Relaxed structures from a DFT study of the step aniline → NHPh* + H* (aniline dissociates at a bond to H) on bare Ru(0001)

They can include metastable forms, forms that only their symmetry keeps from distorting, and reference structures, such as a clean host or a free molecule. Many lattices were held, and may come from another functional. Learned potentials proposed many of the starting structures, and made any amorphous part.

A slab (6 C, 7 H, 1 N and 64 Ru atoms), relaxed in r2SCAN+rVV10 with the first 32 atoms held:
78
Lattice="10.788 0 0 -5.394 9.3427 0 0 0 19" pbc="T T F"
Ru 0 1.557 4.75
Ru 2.697 1.557 4.75
Ru 5.394 1.557 4.75
Ru 8.091 1.557 4.75
Ru -1.348 3.893 4.75
Ru 1.349 3.893 4.75
Ru 4.046 3.893 4.75
Ru 6.743 3.893 4.75
Ru -2.697 6.229 4.75
Ru 0 6.229 4.75
Ru 2.697 6.229 4.75
Ru 5.394 6.229 4.75
Ru -4.045 8.564 4.75
Ru -1.348 8.564 4.75
Ru 1.349 8.564 4.75
Ru 4.046 8.564 4.75
Ru 1.349 0.779 6.876
Ru 4.045 0.779 6.876
Ru 6.743 0.779 6.876
Ru 9.44 0.779 6.876
Ru 0 3.114 6.876
Ru 2.697 3.114 6.876
Ru 5.394 3.114 6.876
Ru 8.091 3.114 6.876
Ru -1.348 5.45 6.876
Ru 1.349 5.45 6.876
Ru 4.046 5.45 6.876
Ru 6.743 5.45 6.876
Ru -2.697 7.786 6.876
Ru 0 7.786 6.876
Ru 2.697 7.786 6.876
Ru 5.394 7.786 6.876
Ru 0.016 1.556 8.994
Ru 2.706 1.555 9.011
Ru 5.407 1.551 9.006
Ru 8.101 1.553 9
Ru -1.348 3.885 8.996
Ru 1.349 3.892 9
Ru 4.054 3.887 9.018
Ru 6.753 3.889 9.006
Ru -2.695 6.228 8.995
Ru 0.007 6.229 8.996
Ru 2.708 6.217 8.989
Ru 5.397 6.224 8.997
Ru -4.045 8.567 8.994
Ru -1.341 8.557 9.011
Ru 1.364 8.566 9.008
Ru 4.055 8.557 8.979
Ru 4.022 0.779 11.038
Ru 2.691 3.116 11.044
Ru 5.393 3.137 11.042
Ru 0.019 3.154 11.034
Ru 8.092 3.158 11.041
Ru 1.334 5.414 11.033
Ru 6.753 5.427 11.04
Ru 1.394 0.807 11.052
Ru 6.727 0.793 11.095
Ru 9.465 0.82 11.072
Ru -1.351 5.43 11.071
Ru 4.044 5.403 11.055
Ru 2.677 7.735 11.083
Ru -2.686 7.791 11.063
Ru -0.018 7.77 11.051
Ru 5.414 7.771 11.078
H -1.356 7.014 12.157
C 8.009 0.008 13.198
C 10.504 0.033 13.187
N 6.85 0.721 13.222
C 9.262 0.745 13.215
C 3.92 7.224 13.208
C 2.657 7.898 13.245
C 5.163 7.94 13.233
H 6.067 0.126 13.499
H 0.62 0.582 13.46
H 3.939 6.164 13.473
H 9.227 1.756 13.608
H 1.786 7.373 13.63
H 6.041 7.458 13.654

A slab (6 C, 7 H, 1 N and 64 Ru atoms), relaxed in rev-vdW-DF2 with the first 32 atoms held:
78
Lattice="10.788 0 0 -5.394 9.3427 0 0 0 19" pbc="T T F"
Ru 0 1.557 4.75
Ru 2.697 1.557 4.75
Ru 5.394 1.557 4.75
Ru 8.091 1.557 4.75
Ru -1.348 3.893 4.75
Ru 1.349 3.893 4.75
Ru 4.046 3.893 4.75
Ru 6.743 3.893 4.75
Ru -2.697 6.229 4.75
Ru 0 6.229 4.75
Ru 2.697 6.229 4.75
Ru 5.394 6.229 4.75
Ru -4.045 8.564 4.75
Ru -1.348 8.564 4.75
Ru 1.349 8.564 4.75
Ru 4.046 8.564 4.75
Ru 1.349 0.779 6.876
Ru 4.045 0.779 6.876
Ru 6.743 0.779 6.876
Ru 9.44 0.779 6.876
Ru 0 3.114 6.876
Ru 2.697 3.114 6.876
Ru 5.394 3.114 6.876
Ru 8.091 3.114 6.876
Ru -1.348 5.45 6.876
Ru 1.349 5.45 6.876
Ru 4.046 5.45 6.876
Ru 6.743 5.45 6.876
Ru -2.697 7.786 6.876
Ru 0 7.786 6.876
Ru 2.697 7.786 6.876
Ru 5.394 7.786 6.876
Ru 0.015 1.556 9
Ru 2.705 1.554 9.016
Ru 5.404 1.553 9.011
Ru 8.1 1.554 9.006
Ru -1.348 3.887 9.002
Ru 1.348 3.893 9.005
Ru 4.054 3.889 9.024
Ru 6.751 3.89 9.01
Ru -2.696 6.228 9
Ru 0.006 6.229 9.001
Ru 2.707 6.218 8.995
Ru 5.396 6.224 9.003
Ru -4.045 8.568 9
Ru -1.342 8.558 9.015
Ru 1.363 8.567 9.016
Ru 4.054 8.558 8.984
Ru 1.334 5.416 11.049
Ru 1.391 0.806 11.069
Ru 4.022 0.779 11.055
Ru 6.725 0.794 11.112
Ru 9.463 0.818 11.085
Ru 2.691 3.117 11.061
Ru 5.392 3.136 11.059
Ru 0.017 3.152 11.05
Ru 8.092 3.158 11.057
Ru -1.351 5.43 11.085
Ru 4.044 5.406 11.071
Ru 6.754 5.428 11.056
Ru 2.678 7.737 11.098
Ru -2.688 7.79 11.077
Ru -0.017 7.771 11.066
Ru 5.415 7.77 11.09
H -1.356 7.014 12.189
C 8.015 0.001 13.207
C 10.519 0.033 13.201
N 6.847 0.714 13.23
C 9.269 0.744 13.228
C 3.933 7.212 13.223
C 5.179 7.934 13.249
C 2.664 7.887 13.261
H 6.055 0.123 13.526
H 0.639 0.587 13.484
H 3.954 6.145 13.496
H 9.23 1.761 13.632
H 1.788 7.359 13.656
H 6.064 7.45 13.675

A slab (6 C, 7 H, 1 N and 64 Ru atoms), relaxed in PBEsol with the first 32 atoms held:
78
Lattice="10.788 0 0 -5.394 9.3427 0 0 0 19" pbc="T T F"
Ru 0 1.557 4.75
Ru 2.697 1.557 4.75
Ru 5.394 1.557 4.75
Ru 8.091 1.557 4.75
Ru -1.348 3.893 4.75
Ru 1.349 3.893 4.75
Ru 4.046 3.893 4.75
Ru 6.743 3.893 4.75
Ru -2.697 6.229 4.75
Ru 0 6.229 4.75
Ru 2.697 6.229 4.75
Ru 5.394 6.229 4.75
Ru -4.045 8.564 4.75
Ru -1.348 8.564 4.75
Ru 1.349 8.564 4.75
Ru 4.046 8.564 4.75
Ru 1.349 0.779 6.876
Ru 4.045 0.779 6.876
Ru 6.743 0.779 6.876
Ru 9.44 0.779 6.876
Ru 0 3.114 6.876
Ru 2.697 3.114 6.876
Ru 5.394 3.114 6.876
Ru 8.091 3.114 6.876
Ru -1.348 5.45 6.876
Ru 1.349 5.45 6.876
Ru 4.046 5.45 6.876
Ru 6.743 5.45 6.876
Ru -2.697 7.786 6.876
Ru 0 7.786 6.876
Ru 2.697 7.786 6.876
Ru 5.394 7.786 6.876
Ru 0.016 1.557 8.975
Ru 2.704 1.555 8.991
Ru 5.404 1.552 8.988
Ru 8.098 1.555 8.98
Ru -1.348 3.885 8.975
Ru 1.349 3.893 8.979
Ru 4.053 3.889 8.999
Ru 6.752 3.889 8.984
Ru -2.696 6.228 8.975
Ru 0.007 6.229 8.976
Ru 2.708 6.216 8.971
Ru 5.397 6.222 8.977
Ru -4.043 8.568 8.974
Ru -1.341 8.559 8.99
Ru 1.363 8.567 8.988
Ru 4.054 8.557 8.958
Ru 1.389 0.805 11.024
Ru 4.019 0.778 11.005
Ru 9.463 0.82 11.033
Ru 2.689 3.116 11.008
Ru 5.393 3.139 11.007
Ru 0.018 3.156 11
Ru 8.092 3.16 11.007
Ru -1.352 5.432 11.031
Ru 1.332 5.415 10.998
Ru 4.043 5.407 11.027
Ru 6.755 5.426 11.004
Ru 2.679 7.736 11.045
Ru -2.683 7.789 11.025
Ru -0.019 7.768 11.016
Ru 5.416 7.769 11.034
Ru 6.726 0.792 11.063
H -1.356 7.01 12.113
C 8.029 0.001 13.11
C 10.53 0.024 13.085
N 6.862 0.716 13.147
C 9.283 0.74 13.143
C 3.936 7.208 13.102
C 2.669 7.889 13.171
C 5.185 7.925 13.152
H 0.656 0.576 13.372
H 3.953 6.137 13.38
H 6.07 0.131 13.455
H 9.248 1.751 13.568
H 1.797 7.367 13.586
H 6.061 7.442 13.601
